Relaxed structures from a DFT study of W substituting for Si at the (112)[1-10] symmetric tilt grain boundary in C11b WSi2

They can include metastable forms and reference structures, such as a clean host or a free molecule. Learned potentials proposed many of the starting structures, and made any amorphous part.

A slab (Si111W57), relaxed in r2SCAN with the first 20 atoms held:
168
Lattice="9.0838 0 0 4.5419 9.0292 0 0 0 40.47" pbc="T T F"
Si 5.676 2.762 17.906
Si 10.218 2.762 17.906
Si 5.676 7.276 17.906
Si 10.218 7.276 17.906
Si 3.405 4.038 18.129
Si 7.947 4.038 18.129
Si 7.947 8.552 18.129
Si 12.489 8.552 18.129
W 1.134 0.542 19.252
W 5.676 0.542 19.252
W 5.676 5.057 19.252
W 10.218 5.057 19.252
Si 3.405 4.036 20.371
Si 7.947 4.036 20.371
Si 7.947 8.551 20.371
Si 12.489 8.551 20.371
Si 5.676 2.761 20.596
Si 10.218 2.761 20.596
Si 5.676 7.275 20.596
Si 10.218 7.275 20.596
Si 3.405 2.213 6.502
Si 7.947 2.213 6.502
Si 3.405 6.728 6.502
Si 7.947 6.728 6.502
W 5.676 2.813 7.375
W 10.218 2.813 7.375
W 5.676 7.328 7.375
W 10.218 7.328 7.375
Si 3.405 4.011 7.986
Si 7.947 4.011 7.986
Si 7.947 8.525 7.986
Si 12.489 8.525 7.986
Si 1.134 0.601 8.485
Si 5.676 0.601 8.485
Si 5.676 5.116 8.485
Si 10.218 5.116 8.485
W 3.405 1.74 9.262
W 7.947 1.74 9.262
W 3.405 6.255 9.262
W 7.947 6.255 9.262
Si 5.676 2.853 9.886
Si 10.218 2.853 9.886
Si 5.676 7.368 9.886
Si 10.218 7.368 9.886
Si 3.405 3.996 10.537
Si 7.947 3.996 10.537
Si 7.947 8.511 10.537
Si 12.489 8.511 10.537
W 1.134 0.605 11.21
W 5.676 0.605 11.21
W 5.676 5.12 11.21
W 10.218 5.12 11.21
Si 3.405 1.729 11.841
Si 7.947 1.729 11.841
Si 3.405 6.243 11.841
Si 7.947 6.243 11.841
Si 5.676 2.862 12.528
Si 10.218 2.862 12.528
Si 5.676 7.377 12.528
Si 10.218 7.377 12.528
W 3.405 3.992 13.151
W 7.947 3.992 13.151
W 7.947 8.507 13.151
W 12.489 8.507 13.151
Si 1.134 0.593 13.814
Si 5.676 0.593 13.814
Si 5.676 5.108 13.814
Si 10.218 5.108 13.814
Si 3.405 1.728 14.492
Si 7.947 1.728 14.492
Si 3.405 6.243 14.492
Si 7.947 6.243 14.492
W 5.676 2.853 15.151
W 10.218 2.853 15.151
W 5.676 7.368 15.151
W 10.218 7.368 15.151
Si 3.405 3.989 15.692
Si 7.947 3.989 15.692
Si 7.947 8.503 15.692
Si 12.489 8.503 15.692
Si 1.134 0.586 16.48
Si 5.676 0.586 16.48
Si 5.676 5.101 16.48
Si 10.218 5.101 16.48
W 3.405 1.722 17.04
W 7.947 1.722 17.04
W 3.405 6.237 17.04
W 7.947 6.237 17.04
W 3.405 1.72 21.465
W 7.947 1.72 21.465
W 3.405 6.235 21.465
W 7.947 6.235 21.465
Si 1.134 0.585 22.017
Si 5.676 0.585 22.017
Si 5.676 5.099 22.017
Si 10.218 5.099 22.017
Si 3.405 3.986 22.809
Si 7.947 3.986 22.808
Si 7.947 8.502 22.809
Si 12.489 8.502 22.809
W 5.677 2.852 23.353
W 10.217 2.852 23.353
W 5.676 7.366 23.353
W 10.218 7.366 23.354
Si 3.405 1.73 24.01
Si 7.947 1.73 24.011
Si 3.405 6.244 24.01
Si 7.947 6.244 24.008
Si 1.134 0.592 24.683
Si 5.676 0.592 24.683
Si 5.676 5.106 24.681
Si 10.218 5.106 24.681
W 3.405 3.992 25.357
W 7.947 3.993 25.358
W 7.947 8.506 25.356
W 12.489 8.508 25.359
Si 5.675 2.869 25.974
Si 10.218 2.869 25.974
Si 5.676 7.385 25.973
Si 10.217 7.385 25.973
Si 3.405 1.727 26.656
Si 7.947 1.731 26.661
Si 3.405 6.246 26.656
Si 7.947 6.246 26.651
W 1.136 0.615 27.294
W 5.674 0.615 27.294
W 5.672 5.126 27.295
W 10.222 5.126 27.295
Si 3.405 4.004 27.96
Si 7.947 4.004 27.953
Si 7.947 8.524 27.964
Si 12.489 8.518 27.958
Si 5.679 2.866 28.619
Si 10.214 2.866 28.619
Si 5.677 7.379 28.61
Si 10.217 7.379 28.61
W 7.947 6.254 29.25
W 3.405 1.746 29.289
W 7.947 1.747 29.271
W 3.405 6.257 29.266
Si 1.139 0.613 29.927
Si 5.67 0.613 29.927
Si 5.681 5.137 29.915
Si 10.213 5.137 29.915
Si 3.405 4.013 30.606
Si 7.947 3.988 30.577
Si 7.947 8.508 30.611
Si 12.489 8.511 30.584
W 5.67 2.877 31.209
W 10.224 2.877 31.209
W 5.676 7.379 31.186
W 10.218 7.379 31.186
Si 7.947 6.229 31.896
Si 7.947 1.742 31.979
Si 3.405 6.303 31.963
W 3.405 1.787 32.117
Si 1.118 0.59 32.493
Si 5.692 0.591 32.493
Si 5.702 5.186 32.495
Si 10.193 5.186 32.495
W 7.947 3.953 33.075
W 7.947 8.404 33.132
W 12.489 8.486 33.092
W 3.405 4.074 33.153
Si 5.674 3.44 34.028
Si 10.22 3.441 34.027
Si 5.644 7.788 33.974
Si 10.25 7.789 33.975
